Relaxed structures: Ag(111) on WO3(010) (monoclinic tungsten trioxide structure)

The metal film is strained to fit the substrate, and the learned potential PET-MAD placed it. DFT then relaxed the substrate's upper half and the film's two nearest planes, with the rest of the film rigid.

The substrate's slab alone (96 O and 32 W atoms), relaxed in r2SCAN+rVV10:
128
Lattice="-10.4016 0 0 -0.4908 -10.6573 0 0 0 35.7516" pbc="T T F"
O -8.377 -10.39 5.506
O -5.122 -7.87 5.5
O -2.93 -5.062 5.506
O -10.078 -2.541 5.5
W -8.098 -10.426 7.167
W -5.316 -7.783 7.171
O -1.437 -6.628 7.172
O -6.818 -6.534 7.168
W -2.652 -5.098 7.167
W -10.271 -2.454 7.171
O -6.393 -1.299 7.172
O -1.372 -1.205 7.168
O -6.759 -9.203 7.33
O -1.313 -3.875 7.33
O -1.656 -9.302 7.449
O -6.612 -3.973 7.449
O -4.166 -9.261 7.634
O -4.087 -6.492 7.599
O -9.122 -3.933 7.634
O -9.043 -1.163 7.599
O -9.434 -9.123 7.674
O -3.988 -3.794 7.674
W -0.505 -8.024 7.947
W -5.461 -2.696 7.947
O -9.386 -6.577 7.955
W -8.034 -5.403 7.977
O -3.939 -1.248 7.955
W -2.587 -0.074 7.977
O -7.841 -10.633 9.489
O -5.745 -7.77 9.48
O -2.395 -5.304 9.489
O -0.299 -2.441 9.48
O -0.814 -7.94 9.642
O -7.598 -5.347 9.649
O -5.77 -2.612 9.642
O -2.152 -0.018 9.649
W -8.059 -10.465 11.204
O -9.368 -9.124 11.185
O -4.125 -9.114 11.218
W -5.416 -7.758 11.188
W -2.613 -5.136 11.204
O -9.081 -3.785 11.218
O -3.922 -3.795 11.185
W -10.371 -2.43 11.188
O -9.55 -6.483 11.272
O -4.259 -6.399 11.279
O -4.104 -1.154 11.272
O -9.214 -1.071 11.279
O -6.713 -9.351 11.624
O -1.267 -4.022 11.624
W -8.206 -5.394 11.748
W -2.76 -0.066 11.748
O -1.587 -9.434 11.836
W -0.435 -8.072 11.793
O -6.894 -6.754 11.801
O -1.736 -6.699 11.801
O -6.543 -4.106 11.836
W -5.391 -2.744 11.793
O -6.691 -1.37 11.801
O -1.448 -1.425 11.801
O -3.487 -10.547 13.435
O -10.335 -7.936 13.429
O -8.443 -5.219 13.435
O -4.888 -2.607 13.429
O -8.688 -10.547 13.567
O -5.134 -7.936 13.574
O -3.242 -5.219 13.567
O -10.089 -2.607 13.574
O -6.788 -9.435 15.168
W -5.636 -8.073 15.21
O -1.694 -6.754 15.2
O -6.937 -6.699 15.201
O -1.342 -4.106 15.168
W -0.19 -2.744 15.21
O -6.649 -1.425 15.2
O -1.491 -1.371 15.201
W -3.005 -5.395 15.254
W -7.961 -0.066 15.254
O -1.512 -9.351 15.377
O -6.468 -4.022 15.377
O -4.349 -6.483 15.731
O -9.46 -6.4 15.726
O -9.305 -1.155 15.731
O -4.014 -1.071 15.726
W -2.858 -10.465 15.799
O -9.326 -9.114 15.785
O -4.167 -9.124 15.818
W -10.617 -7.759 15.814
W -7.814 -5.136 15.799
O -9.123 -3.795 15.818
O -3.88 -3.786 15.785
W -5.171 -2.43 15.814
O -6.017 -7.942 17.361
O -2.397 -5.348 17.354
O -0.57 -2.613 17.361
O -7.353 -0.02 17.354
O -2.638 -10.632 17.512
O -0.548 -7.772 17.522
O -7.593 -5.303 17.512
O -5.504 -2.443 17.522
O -4.184 -6.581 19.048
W -2.834 -5.405 19.026
O -9.139 -1.252 19.048
W -7.789 -0.076 19.026
W -5.707 -8.026 19.055
W -0.261 -2.698 19.055
O -4.236 -9.127 19.326
O -9.191 -3.799 19.326
O -9.371 -9.265 19.367
O -9.288 -6.496 19.398
O -3.925 -3.936 19.367
O -3.841 -1.168 19.398
O -6.86 -9.301 19.555
O -1.414 -3.972 19.555
O -1.562 -9.204 19.678
O -6.517 -3.875 19.678
W -2.899 -10.429 19.835
W -10.518 -7.784 19.832
O -6.637 -6.628 19.831
O -1.617 -6.533 19.836
W -7.854 -5.1 19.835
W -5.072 -2.455 19.832
O -1.191 -1.299 19.831
O -6.572 -1.205 19.836
O -3.186 -10.397 21.495
O -10.317 -7.869 21.502
O -8.141 -5.068 21.495
O -4.871 -2.541 21.502

The strained film alone (60 Ag atoms), relaxed in r2SCAN+rVV10:
60
Lattice="-10.4016 0 0 -0.4908 -10.6573 0 0 0 35.7516" pbc="T T F"
Ag -9.338 -10.463 23.809
Ag -6.532 -9.753 23.809
Ag -3.725 -9.042 23.809
Ag -0.919 -8.332 23.809
Ag -8.514 -7.621 23.809
Ag -5.708 -6.911 23.809
Ag -2.901 -6.2 23.809
Ag -10.496 -5.49 23.809
Ag -7.69 -4.779 23.809
Ag -4.883 -4.069 23.809
Ag -2.077 -3.358 23.809
Ag -9.672 -2.648 23.809
Ag -6.865 -1.937 23.809
Ag -4.059 -1.227 23.809
Ag -1.252 -0.516 23.809
Ag -0.555 -9.975 26.126
Ag -8.15 -9.264 26.126
Ag -5.344 -8.554 26.126
Ag -2.537 -7.843 26.126
Ag -10.133 -7.133 26.126
Ag -7.326 -6.422 26.126
Ag -4.519 -5.712 26.126
Ag -1.713 -5.001 26.126
Ag -9.308 -4.291 26.126
Ag -6.502 -3.58 26.126
Ag -3.695 -2.87 26.126
Ag -0.889 -2.159 26.126
Ag -8.484 -1.449 26.126
Ag -5.677 -0.738 26.126
Ag -2.871 -0.028 26.126
Ag -4.973 -10.189 28.44
Ag -2.167 -9.478 28.44
Ag -9.762 -8.768 28.44
Ag -6.956 -8.057 28.44
Ag -4.149 -7.347 28.44
Ag -1.343 -6.636 28.44
Ag -8.938 -5.926 28.44
Ag -6.131 -5.215 28.44
Ag -3.325 -4.505 28.44
Ag -0.518 -3.794 28.44
Ag -8.114 -3.084 28.44
Ag -5.307 -2.373 28.44
Ag -2.501 -1.663 28.44
Ag -10.096 -0.952 28.44
Ag -7.289 -0.242 28.44
Ag -9.376 -10.425 30.793
Ag -6.57 -9.715 30.793
Ag -3.763 -9.004 30.793
Ag -0.957 -8.294 30.793
Ag -8.552 -7.583 30.793
Ag -5.745 -6.873 30.793
Ag -2.939 -6.162 30.793
Ag -10.534 -5.452 30.793
Ag -7.728 -4.742 30.793
Ag -4.921 -4.031 30.793
Ag -2.115 -3.321 30.793
Ag -9.71 -2.61 30.793
Ag -6.903 -1.9 30.793
Ag -4.097 -1.189 30.793
Ag -1.29 -0.479 30.793
